Relaxed structures: Fm-3m Ca(100) on Pm-3m Ba3SnO(100)

2 cells of Ca(100) on 1 of Ba3SnO(100), with [010] along [010]; the film is strained by −2.1% and −2.1% in the plane and +2.4% along its normal. The learned potential PET-MAD placed the film on the substrate, for up to three pairs of terminations. DFT then relaxed up to 6 Å on each side of the interface, with the rest of the substrate held and the rest of the film rigid, and the same atoms of each slab alone.

The interface (Ba9Ca10O3Sn3), relaxed in r2SCAN+rVV10:
25
Lattice="5.4378 0 0 0 5.4378 0 0 0 40.32" pbc="T T F"
Ba 5.429 2.716 6.514
Ba 2.715 5.43 6.508
O 2.716 2.717 6.687
Sn 5.433 5.436 9.053
Ba 2.713 2.712 9.242
Ba 2.719 0 11.969
Ba 0 2.719 11.969
O 2.719 2.719 11.969
Sn 0 0 14.688
Ba 2.719 2.719 14.688
Ba 2.708 0.002 17.376
Ba 0 2.718 17.37
O 2.718 2.718 17.404
Ba 2.737 2.724 20.03
Sn 0.009 0.001 20.243
Ca 2.729 0.002 22.642
Ca 0.013 2.719 22.643
Ca 2.729 2.719 25.415
Ca 0.01 0 25.508
Ca 0.009 2.718 28.302
Ca 2.728 5.437 28.302
Ca 2.729 2.716 31.141
Ca 0.01 5.435 31.141
Ca 0.013 2.717 33.92
Ca 2.732 5.436 33.92

The strained slab of Fm-3m Ca(100) alone (Ca10), relaxed in r2SCAN+rVV10:
10
Lattice="5.4378 0 0 0 5.4378 0 0 0 25.6" pbc="T T F"
Ca 0.014 2.714 7.198
Ca 2.733 5.433 7.197
Ca 2.73 2.714 9.956
Ca 0.011 5.433 9.957
Ca 0.01 2.715 12.786
Ca 2.729 5.434 12.786
Ca 2.73 2.713 15.625
Ca 0.011 5.432 15.625
Ca 0.014 2.715 18.403
Ca 2.732 5.433 18.403

The interface (Ba9Ca10O3Sn3), relaxed in r2SCAN+rVV10:
25
Lattice="5.4378 0 0 0 5.4378 0 0 0 40.96" pbc="T T F"
Ba 2.71 2.722 6.565
Sn 5.427 0.01 7.039
O 2.702 2.726 9.305
Ba 2.711 0.006 9.459
Ba 5.436 2.728 9.458
Sn 0 0 12.163
Ba 2.719 2.719 12.163
Ba 2.719 0 14.882
Ba 0 2.719 14.882
O 2.719 2.719 14.882
Ba 2.721 2.717 17.548
Sn 0.005 0 17.643
Ba 0.008 2.719 20.225
Ba 2.728 5.437 20.226
O 2.726 2.716 20.512
Ca 2.729 2.715 22.861
Ca 0.011 5.434 23.444
Ca 0.014 2.715 25.987
Ca 2.732 5.433 25.988
Ca 2.733 2.714 28.79
Ca 0.014 5.433 28.79
Ca 0.015 2.713 31.629
Ca 2.734 5.431 31.629
Ca 2.736 2.714 34.408
Ca 0.018 5.433 34.408
